Relaxed structures from a DFT study of an N dangling bond (backed by three Ga) near the interface of Si3N4 on the polar faces of Al0.25Ga0.75N

They can include metastable forms and reference structures, such as a clean host or a free molecule. Learned potentials proposed many of the starting structures, and made any amorphous part.

A reaction's end (Al20Ga55H22N146Si50, net moment 1 μB), relaxed in HSE06:
293
Lattice="11.4786 0 0 -0.4415 11.4701 0 -0.3003 -0.2072 23.7841" pbc="T T T"
H 7.304 10.303 -0.001
N 10.198 1.206 0.459
N 0.057 6.629 0.533
N 9.172 4.41 0.677
N 6.989 1.984 0.802
N 3.828 2.709 0.831
N 0.749 3.526 0.832
N 6.085 5.026 0.763
N 2.128 8.899 0.843
N 10.573 9.688 0.811
N 4.31 11.072 0.766
N 5.242 8.041 0.916
N 1.64 0.418 0.954
N 3.105 5.802 0.963
N 7.475 10.419 0.987
N 8.34 7.354 1.102
Ga 8.746 2.493 1.234
Al 0.406 1.679 1.347
Ga 10.18 7.866 1.305
Al 9.256 10.968 1.304
Ga 6.543 0.272 1.411
Ga 3.367 0.888 1.435
Ga 5.679 3.184 1.401
Ga 10.951 4.873 1.393
Ga 1.798 7.05 1.376
Al 0.843 10.192 1.414
Ga 2.577 4.092 1.456
Ga 7.824 5.534 1.463
Al 4.765 6.266 1.457
Ga 6.98 8.643 1.533
Ga 3.901 9.332 1.498
N 8.793 2.512 3.247
N 9.228 10.937 3.225
N 0.358 1.755 3.266
N 10.963 4.845 3.306
N 10.109 7.842 3.285
N 0.862 10.075 3.323
N 6.529 0.203 3.362
N 3.495 0.951 3.381
N 5.658 3.319 3.357
N 2.575 4.052 3.403
N 7.821 5.529 3.386
N 4.827 6.326 3.376
N 1.735 7.111 3.37
N 6.945 8.617 3.449
N 3.897 9.32 3.421
Ga 1.687 0.445 3.911
Ga 10.099 1.24 3.935
Ga 6.999 2.01 3.922
Al 3.041 5.827 3.92
Ga 10.547 9.649 3.924
Ga 3.901 2.751 3.989
Ga 0.803 3.518 3.962
Ga 9.207 4.277 3.956
Al 6.082 5.049 3.984
Ga -0.031 6.604 3.989
Ga 8.33 7.339 3.964
Al 5.214 8.077 4.014
Al 2.138 8.853 3.996
Ga 7.455 10.436 3.965
Ga 4.348 11.142 4.033
N 2.999 5.841 5.847
N 1.694 0.459 5.886
N 10.097 1.224 5.889
N 6.988 1.956 5.896
N 3.894 2.748 5.929
N 0.775 3.542 5.917
N 9.254 4.296 5.903
N 6.104 5.039 5.865
N -0.032 6.556 5.939
N 8.335 7.358 5.904
N 5.193 8.127 5.892
N 2.164 8.851 5.897
N 10.535 9.649 5.876
N 7.424 10.453 5.917
N 4.37 11.127 5.983
Al 6.549 0.211 6.529
Ga 8.762 2.494 6.511
Ga 5.668 3.254 6.533
Ga 2.569 4.049 6.52
Al 10.984 4.799 6.523
Ga 7.874 5.556 6.494
Ga 4.772 6.318 6.516
Al 1.722 7.092 6.489
Ga 10.112 7.872 6.529
Ga 6.977 8.642 6.5
Al 3.895 9.363 6.521
Ga 0.831 10.145 6.544
Ga 9.211 10.914 6.54
Ga 3.452 0.961 6.561
Ga 0.385 1.735 6.553
N 6.538 0.214 8.433
N 10.992 4.788 8.418
N 7.827 5.551 8.43
N 1.726 7.093 8.379
N 6.946 8.624 8.445
N 3.922 9.327 8.411
N 3.423 0.998 8.523
N 0.417 1.698 8.524
N 8.757 2.499 8.452
N 5.631 3.281 8.49
N 2.611 4.006 8.48
N 4.826 6.314 8.474
N 10.105 7.908 8.47
N 0.845 10.188 8.517
N 9.212 10.912 8.491
Ga 9.199 4.308 9.026
Al 6.107 5.031 9.049
Ga -0.039 6.601 9.024
Ga 8.314 7.357 9.014
Al 5.223 8.088 9.027
Ga 10.088 1.233 9.106
Ga 6.981 1.996 9.091
Al 3.897 2.756 9.101
Ga 0.843 3.514 9.129
Ga 3.021 5.813 9.089
Ga 2.154 8.855 9.107
Ga 7.427 10.406 9.083
Ga 4.311 11.131 9.062
Al 1.717 0.451 9.164
Ga 10.559 9.691 9.188
N 9.195 4.312 10.95
N 6.127 4.999 10.943
N -0.019 6.641 10.947
N 8.342 7.379 10.922
N 5.211 8.084 10.915
N 10.067 1.294 11.049
N 3.902 2.764 11
N 2.963 5.841 11.036
N 7.43 10.409 11.046
N 4.265 11.045 11.002
N 1.685 0.45 11.087
N 7.038 1.979 11.06
N 0.819 3.496 11.125
N 2.177 8.805 11.075
N 10.556 9.753 11.207
Ga 10.967 4.864 11.525
Ga 6.465 0.166 11.591
Al 0.353 1.708 11.644
Al 8.786 2.579 11.575
Ga 5.668 3.228 11.627
Ga 7.86 5.618 11.581
Ga 4.782 6.27 11.556
Ga 10.096 7.898 11.602
Ga 6.982 8.593 11.564
Al 3.926 9.263 11.599
Ga 3.474 0.965 11.702
Al 1.667 7.071 11.675
Ga 2.603 4.057 11.78
Ga 9.13 11.026 11.753
Ga 0.941 10.116 11.864
H 0.235 1.511 13.222
H 3.706 1.119 13.284
N 6.097 0.026 13.424
N 8.942 2.947 13.381
N 10.795 5.199 13.453
N 8.076 5.767 13.495
N 5.009 6.103 13.453
N 1.386 7.156 13.547
N 9.985 7.812 13.495
N 6.975 8.275 13.45
N 4.053 8.687 13.552
N 5.57 3.14 13.73
N 2.947 4.281 13.656
N 9.021 0.006 13.806
N 1.569 9.832 13.813
H 6.54 3.395 13.943
H -0.02 4.535 13.877
Si 9.151 4.566 13.929
H 4.259 9.62 13.943
Si 8.39 7.409 14.008
Si 5.484 7.613 14.041
Si -0.221 6.841 14.115
Si 4.547 4.654 14.213
H 0.449 2.654 14.308
Si 2.378 8.347 14.313
H 9.318 10.985 14.358
Si 5.612 1.356 14.453
Si 6.956 11.197 14.487
Si 8.843 1.729 14.565
N 0.554 3.393 15.011
N 7.264 1.393 15.149
Si 2.173 3.911 15.123
Si 0.896 10.607 15.108
N 1.529 0.809 15.372
N 10.673 10.659 15.53
N 9.202 4.319 15.597
N 3.369 2.75 15.704
N 8.459 7.856 15.715
N 4.66 0.482 15.766
N 10.102 1.844 15.763
N 5.684 7.659 15.752
N 6.586 10.184 15.786
N 4.697 4.844 15.944
N -0.393 6.793 15.868
Si 10.616 3.465 16.027
N 2.804 8.052 16.004
Si -0.093 0.816 16.13
Si 3.024 1.188 16.137
H 9.033 5.108 16.205
N 1.943 5.26 16.25
Si 7.031 8.595 16.289
Si 4.369 7.938 16.744
N 1.28 10.028 16.746
Si 4.531 3.354 16.838
Si 9.801 7.589 16.753
Si 5.266 10.875 16.773
H 6.414 2.068 16.925
Si 0.489 5.757 17.004
Si 3.435 5.404 17.054
Si -0.37 10.208 17.15
Si 2.506 9.169 17.443
N 4.238 9.585 17.372
N 11.064 4.224 17.469
N 5.687 2.373 17.576
N 2.585 1.365 17.779
H 6.8 6.09 17.759
N 10.295 8.924 17.79
N -0.142 0.328 17.855
N 4.049 6.712 17.95
N 6.835 0.134 18.024
N 9.399 6.44 17.951
N 7.082 8.78 18.004
N 3.493 4.015 18.057
H 2.02 0.632 18.179
N 0.609 6.752 18.437
H 8.732 2.162 18.532
Si 7.938 6.027 18.693
Si 7.366 10.377 18.718
Si 2.676 2.735 18.789
Si 10.059 3.907 18.908
Si 5.894 1.292 19.005
N 9.646 2.227 18.969
N 8.357 4.455 19.223
Si 10.576 6.522 19.227
N 2.109 8.853 19.181
Si 10.36 0.701 19.266
N 8.974 10.691 19.335
Si 10.104 9.311 19.494
Si 6.51 8.147 19.572
Si 4.276 6.289 19.669
N 4.981 -0.061 19.807
N 1.315 3.04 19.828
Si 1.607 7.274 19.785
N 10.938 4.988 19.936
N 3.831 2.286 19.955
N 5.42 4.909 20.026
N 2.568 5.871 20.125
N 7.516 6.908 20.142
N 4.903 7.935 20.118
N 6.402 2.492 20.224
N 9.92 7.781 20.168
N 6.64 9.778 20.163
Si 7.098 4.067 20.3
N 2.138 0.326 20.355
N -0.025 9.905 20.436
Si 1.719 10.069 20.421
Si 1.135 4.668 20.466
Si 3.771 0.731 20.649
Si 4.893 3.365 20.604
Si 4.795 9.753 20.648
Si 1.127 1.606 20.9
N 10.985 0.956 20.988
H -0.383 10.71 20.96
Si 8.724 7.445 21.35
N 0.709 7.373 21.403
H 0.158 8.23 21.35
N 3.148 9.888 21.513
Si 7.297 10.166 21.74
N 8.353 0.361 21.977
N 7.326 4.346 22.041
N 8.352 8.911 22.115
H 7.539 0.93 22.226
N 0.782 4.836 22.18
N 9.55 6.065 22.234
N 5.549 10.163 22.247
N 4.055 0.929 22.33
N 4.497 3.601 22.262
Si 9.805 1.289 22.359
N 1.657 2.295 22.395
N 10.102 3.063 22.378
H 5.238 6.038 22.363
Si -0.157 6.247 22.491
Si 8.946 4.437 22.691
H 6.66 6.876 22.667
Si 5.723 4.716 22.795
Si 4.059 10.823 22.799
Si 3.406 2.393 22.895
Si 0.365 3.359 22.891
H 7.202 7.164 23.106
H 1.897 8.678 23.607
H 10.198 9.468 23.573
H 4.959 7.887 23.682

A reaction's end (Al20Ga55H22N146Si50, net moment 1 μB), relaxed in HSE06:
293
Lattice="11.4786 0 0 -0.4415 11.4701 0 -0.3003 -0.2072 23.7841" pbc="T T T"
H 7.357 10.27 0
N 10.204 1.194 0.459
N 0.054 6.625 0.537
N 9.18 4.399 0.682
N 7.001 1.971 0.794
N 3.839 2.708 0.829
N 0.761 3.52 0.834
N 6.103 5.02 0.767
N 2.136 8.893 0.844
N 10.579 9.672 0.832
N 4.314 11.068 0.76
N 5.26 8.033 0.913
N 1.646 0.409 0.953
N 3.113 5.8 0.965
N 8.33 7.349 0.959
N 7.491 10.402 0.99
Ga 8.752 2.491 1.241
Al 0.415 1.673 1.347
Ga 10.162 7.847 1.342
Al 9.267 10.961 1.318
Ga 6.554 0.258 1.404
Ga 3.373 0.888 1.432
Ga 5.696 3.181 1.393
Ga 10.96 4.867 1.393
Ga 1.8 7.043 1.374
Al 0.853 10.183 1.425
Ga 2.588 4.089 1.458
Ga 7.844 5.551 1.468
Al 4.776 6.259 1.456
Ga 7.004 8.616 1.546
Ga 3.914 9.321 1.49
N 8.801 2.507 3.25
N 9.238 10.931 3.233
N 0.366 1.75 3.266
N 10.972 4.841 3.308
N 10.115 7.836 3.301
N 0.872 10.071 3.33
N 6.539 0.194 3.356
N 3.504 0.948 3.378
N 5.67 3.313 3.353
N 2.584 4.048 3.404
N 7.834 5.533 3.385
N 4.837 6.321 3.376
N 1.743 7.107 3.371
N 3.908 9.314 3.415
N 6.96 8.606 3.452
Ga 1.696 0.442 3.913
Ga 10.108 1.236 3.938
Ga 7.006 2.003 3.921
Al 3.05 5.823 3.918
Ga 10.557 9.642 3.932
Ga 3.912 2.748 3.985
Ga 0.811 3.514 3.962
Ga 9.214 4.275 3.956
Al 6.095 5.045 3.98
Ga -0.023 6.6 3.995
Ga 8.342 7.333 3.98
Al 5.225 8.072 4.013
Al 2.149 8.848 3.996
Ga 7.463 10.428 3.967
Ga 4.356 11.136 4.028
N 3.006 5.838 5.846
N 1.701 0.457 5.887
N 10.104 1.222 5.891
N 6.995 1.951 5.895
N 3.901 2.745 5.927
N 0.781 3.539 5.917
N 9.26 4.293 5.904
N 6.112 5.036 5.863
N -0.024 6.553 5.943
N 8.342 7.355 5.915
N 5.2 8.124 5.892
N 2.172 8.847 5.896
N 10.543 9.647 5.882
N 7.43 10.45 5.918
N 4.377 11.124 5.98
Al 6.555 0.208 6.528
Ga 8.768 2.491 6.511
Ga 5.675 3.251 6.531
Ga 2.575 4.046 6.519
Al 10.99 4.796 6.524
Ga 7.88 5.551 6.497
Ga 4.779 6.315 6.514
Al 1.729 7.089 6.489
Ga 10.12 7.869 6.533
Ga 6.983 8.639 6.503
Al 3.902 9.36 6.52
Ga 0.839 10.142 6.545
Ga 9.218 10.912 6.542
Ga 3.46 0.959 6.559
Ga 0.392 1.733 6.554
N 6.542 0.213 8.432
N 10.996 4.786 8.418
N 7.832 5.549 8.432
N 1.731 7.092 8.379
N 6.95 8.623 8.447
N 3.926 9.326 8.41
N 3.427 0.997 8.521
N 0.421 1.697 8.524
N 8.762 2.498 8.452
N 5.636 3.28 8.488
N 2.615 4.004 8.479
N 4.831 6.312 8.473
N 10.11 7.907 8.474
N 0.85 10.188 8.517
N 9.216 10.911 8.493
Ga 9.203 4.306 9.027
Al 6.11 5.029 9.048
Ga -0.034 6.599 9.024
Ga 8.318 7.356 9.014
Al 5.226 8.087 9.026
Ga 10.092 1.232 9.106
Ga 6.985 1.996 9.089
Al 3.901 2.755 9.1
Ga 0.847 3.512 9.129
Ga 3.025 5.811 9.088
Ga 2.158 8.854 9.107
Ga 7.431 10.406 9.083
Ga 4.314 11.13 9.06
Al 1.721 0.45 9.164
Ga 10.564 9.691 9.188
N 9.197 4.312 10.95
N 6.129 4.999 10.941
N -0.017 6.64 10.947
N 8.343 7.38 10.921
N 5.212 8.084 10.913
N 10.07 1.294 11.049
N 3.903 2.765 11
N 2.965 5.841 11.034
N 7.431 10.411 11.046
N 4.266 11.046 11
N 1.688 0.45 11.086
N 7.04 1.981 11.059
N 0.82 3.495 11.125
N 2.177 8.806 11.075
N 10.558 9.754 11.207
Ga 10.97 4.864 11.525
Ga 6.465 0.169 11.586
Al 0.355 1.707 11.644
Al 8.788 2.579 11.575
Ga 5.669 3.229 11.625
Ga 7.862 5.618 11.579
Ga 4.783 6.27 11.552
Ga 10.098 7.898 11.6
Ga 6.984 8.594 11.561
Al 3.926 9.264 11.597
Ga 3.476 0.965 11.7
Al 1.669 7.071 11.674
Ga 2.603 4.057 11.779
Ga 9.132 11.027 11.751
Ga 0.941 10.117 11.866
H 0.239 1.506 13.222
H 3.705 1.123 13.283
N 6.09 0.034 13.418
N 8.945 2.948 13.38
N 5.005 6.105 13.449
N 6.973 8.275 13.447
N 10.796 5.202 13.452
N 8.075 5.768 13.493
N 1.386 7.159 13.545
N 9.985 7.813 13.491
N 4.049 8.691 13.549
N 5.563 3.145 13.73
N 2.939 4.287 13.657
N 9.017 0.01 13.804
N 1.561 9.835 13.818
H 6.532 3.401 13.947
H -0.02 4.536 13.877
Si 9.153 4.568 13.927
H 4.257 9.623 13.941
Si 8.39 7.41 14.003
Si 5.48 7.615 14.034
Si -0.22 6.843 14.113
Si 4.539 4.658 14.211
H 0.449 2.65 14.308
Si 2.374 8.351 14.311
Si 5.603 1.362 14.448
H 9.309 10.986 14.36
Si 6.95 11.207 14.479
Si 8.839 1.733 14.566
N 0.549 3.393 15.008
N 7.258 1.4 15.143
Si 2.164 3.917 15.125
Si 0.885 10.603 15.117
N 1.517 0.805 15.385
N 10.662 10.652 15.542
N 9.203 4.321 15.593
N 3.357 2.753 15.704
N 5.678 7.664 15.744
N 8.457 7.862 15.708
N 4.652 0.486 15.762
N 10.096 1.842 15.768
N 6.576 10.192 15.772
N 4.685 4.848 15.942
N -0.393 6.8 15.865
Si 10.614 3.463 16.026
N 2.8 8.054 16.002
Si -0.106 0.81 16.141
Si 3.016 1.191 16.14
H 9.041 5.112 16.2
N 1.93 5.264 16.256
Si 7.025 8.603 16.269
Si 9.799 7.591 16.748
Si 4.365 7.941 16.739
Si 4.52 3.358 16.836
N 1.269 10.021 16.753
Si 5.259 10.879 16.765
H 6.402 2.072 16.918
Si 0.473 5.761 17.013
Si 3.425 5.408 17.053
Si -0.379 10.201 17.163
Si 2.501 9.168 17.445
N 4.233 9.589 17.369
N 11.06 4.219 17.468
N 5.677 2.377 17.571
H 6.825 6.028 17.621
N 2.586 1.367 17.786
N 10.28 8.919 17.802
N -0.155 0.32 17.866
N 9.406 6.434 17.935
N 4.048 6.716 17.946
N 6.832 0.142 18.017
N 7.063 8.797 17.979
N 3.485 4.019 18.058
H 2.027 0.631 18.19
N 0.582 6.756 18.45
H 8.731 2.153 18.542
Si 7.921 5.996 18.605
Si 7.357 10.381 18.706
Si 2.666 2.743 18.793
Si 10.053 3.9 18.905
Si 5.892 1.299 18.998
N 9.643 2.218 18.983
N 8.347 4.442 19.188
Si 10.543 6.526 19.249
N 2.104 8.853 19.182
Si 10.355 0.692 19.278
N 8.959 10.682 19.362
Si 6.483 8.146 19.528
Si 10.079 9.285 19.507
Si 4.266 6.292 19.667
N 4.968 -0.051 19.798
N 1.295 3.037 19.823
Si 1.591 7.273 19.784
N 10.924 4.983 19.936
N 3.807 2.306 19.978
N 5.414 4.918 20.026
N 7.477 6.881 20.022
N 2.557 5.873 20.118
N 4.884 7.948 20.107
N 6.62 9.778 20.143
N 6.39 2.5 20.215
N 9.847 7.769 20.203
Si 7.099 4.074 20.287
N 2.13 0.323 20.356
N -0.04 9.89 20.436
Si 1.706 10.066 20.42
Si 1.12 4.667 20.463
Si 3.763 0.742 20.646
Si 4.889 3.378 20.61
Si 4.767 9.751 20.631
Si 1.125 1.606 20.903
N 10.985 0.942 20.998
H -0.395 10.702 20.954
H 0.126 8.217 21.341
Si 8.596 7.349 21.365
N 0.689 7.369 21.394
N 3.137 9.893 21.514
Si 7.228 10.224 21.712
N 8.343 0.375 21.982
N 7.35 4.331 22.028
N 8.324 8.934 22.108
N 0.789 4.834 22.18
N 9.565 6.024 22.221
N 5.533 10.175 22.231
N 4.062 0.942 22.324
H 7.55 0.938 22.308
N 4.513 3.638 22.27
H 7.31 7.233 22.339
Si 9.816 1.285 22.368
N 1.669 2.298 22.392
N 10.119 3.049 22.385
H 5.422 6.126 22.398
Si -0.163 6.238 22.489
Si 8.963 4.415 22.691
Si 5.765 4.748 22.794
Si 4.044 10.832 22.795
Si 3.422 2.413 22.892
Si 0.378 3.357 22.894
H 1.899 8.674 23.608
H 10.239 9.452 23.594
H 7.944 7.178 23.723
H 4.988 7.866 23.678
